Relaxed crystal structures

Ca2Ga3Si (Pmm2), relaxed in r2SCAN+rVV10:
{"group": "Pmm2", "cell": {"a": 4.16, "b": 4.397, "c": 7.193}, "sites": [["Ca", "1a", 0, 0, 0], ["Ca", "1c", 0.5, 0, 0.4948], ["Ga", "1b", 0, 0.5, 0.3319], ["Ga", "1b", 0, 0.5, 0.6666], ["Ga", "1d", 0.5, 0.5, 0.8302], ["Si", "1d", 0.5, 0.5, 0.1613]]}

Ca2CuGa (P21/m), relaxed in r2SCAN+rVV10:
{"group": "P2_1/m", "cell": {"a": 5.693, "b": 4.267, "c": 8.483, "beta": 105.45}, "sites": [["Ca", "2e", 0.2129, 0.25, 0.4273], ["Ca", "2e", 0.7179, 0.25, 0.9289], ["Cu", "2e", 0.1733, 0.25, 0.777], ["Ga", "2e", 0.6605, 0.25, 0.2787]]}

Ca2CuGa (P21/m), relaxed in PBEsol:
{"group": "P2_1/m", "cell": {"a": 5.712, "b": 4.235, "c": 8.414, "beta": 106.64}, "sites": [["Ca", "2e", 0.2116, 0.25, 0.4263], ["Ca", "2e", 0.7186, 0.25, 0.9301], ["Cu", "2e", 0.1705, 0.25, 0.7778], ["Ga", "2e", 0.6573, 0.25, 0.2801]]}

Ca4NiGa3 (Pmm2), relaxed in r2SCAN+rVV10:
{"group": "Pmm2", "cell": {"a": 4.175, "b": 4.266, "c": 11.119}, "sites": [["Ca", "1a", 0, 0, 0], ["Ca", "1b", 0, 0.5, 0.2958], ["Ca", "1c", 0.5, 0, 0.5131], ["Ca", "1d", 0.5, 0.5, 0.7926], ["Ni", "1a", 0, 0, 0.6937], ["Ga", "1b", 0, 0.5, 0.598], ["Ga", "1c", 0.5, 0, 0.218], ["Ga", "1d", 0.5, 0.5, 0.0802]]}

CaNi3Ga2 (P6/mmm), relaxed in r2SCAN+rVV10:
{"group": "P6/mmm", "cell": {"a": 5.195, "c": 3.756}, "sites": [["Ca", "1a", 0, 0, 0], ["Ni", "3g", 0.5, 0, 0.5], ["Ga", "2c", "1/3", "2/3", 0]]}

CaNi3Ga2 (P6/mmm), relaxed in r2SCAN+rVV10:
{"group": "P6/mmm", "cell": {"a": 8.949, "c": 3.803}, "sites": [["Ca", "1b", 0, 0, 0.5], ["Ca", "2c", "1/3", "2/3", 0], ["Ni", "6m", 0.1775, 0.355, 0.5], ["Ni", "3g", 0.5, 0, 0.5], ["Ga", "6j", 0.3219, 0, 0]]}

CaZnGa3 (I-4m2), relaxed in r2SCAN+rVV10:
{"group": "I-4m2", "cell": {"a": 4.151, "c": 10.898}, "sites": [["Ca", "2a", 0, 0, 0], ["Zn", "2c", 0, 0.5, 0.25], ["Ga", "2d", 0, 0.5, 0.75], ["Ga", "4e", 0, 0, 0.3876]]}

CaGa4 (I4/mmm), relaxed in r2SCAN+rVV10:
{"group": "I4/mmm", "cell": {"a": 4.3, "c": 10.588}, "sites": [["Ca", "2a", 0, 0, 0], ["Ga", "4d", 0, 0.5, 0.25], ["Ga", "4e", 0, 0, 0.3851]]}

CaZnGa2Ge (I-4m2), relaxed in r2SCAN+rVV10:
{"group": "I-4m2", "cell": {"a": 4.313, "c": 10.448}, "sites": [["Ca", "2a", 0, 0, 0], ["Zn", "2c", 0, 0.5, 0.25], ["Ge", "2d", 0, 0.5, 0.75], ["Ga", "4e", 0, 0, 0.3839]]}

Ca2Zn3Ga5 (Ibam), relaxed in r2SCAN+rVV10:
{"group": "Ibam", "cell": {"a": 11.011, "b": 11.618, "c": 5.809}, "sites": [["Ca", "8j", 0.2504, 0.1255, 0], ["Zn", "4a", 0, 0, 0.25], ["Zn", "8j", 0.1382, 0.3754, 0], ["Ga", "4b", 0.5, 0, 0.25], ["Ga", "8g", 0, 0.2486, 0.25], ["Ga", "8j", 0.1408, 0.8769, 0]]}

CaCu3Ga2 (P6/mmm), relaxed in r2SCAN+rVV10:
{"group": "P6/mmm", "cell": {"a": 5.236, "c": 3.968}, "sites": [["Ca", "1a", 0, 0, 0], ["Cu", "3g", 0.5, 0, 0.5], ["Ga", "2c", "1/3", "2/3", 0]]}

Ca2CuGa (Pmc21), relaxed in r2SCAN+rVV10:
{"group": "Pmc2_1", "cell": {"a": 4.261, "b": 5.702, "c": 8.214}, "sites": [["Ca", "2a", 0, 0.8528, 0.18], ["Ca", "2b", 0.5, 0.6435, 0.8239], ["Cu", "2a", 0, 0.3403, 0.0248], ["Ga", "2b", 0.5, 0.1548, 0.9772]]}

Ca2Zn3Ga5 (P-4m2), relaxed in r2SCAN+rVV10:
{"group": "P-4m2", "cell": {"a": 4.135, "c": 10.904}, "sites": [["Ca", "2g", 0, 0.5, 0.7542], ["Zn", "1a", 0, 0, 0], ["Zn", "1b", 0.5, 0.5, 0], ["Zn", "1c", 0.5, 0.5, 0.5], ["Ga", "1d", 0, 0, 0.5], ["Ga", "2g", 0, 0.5, 0.1344], ["Ga", "2g", 0, 0.5, 0.3602]]}
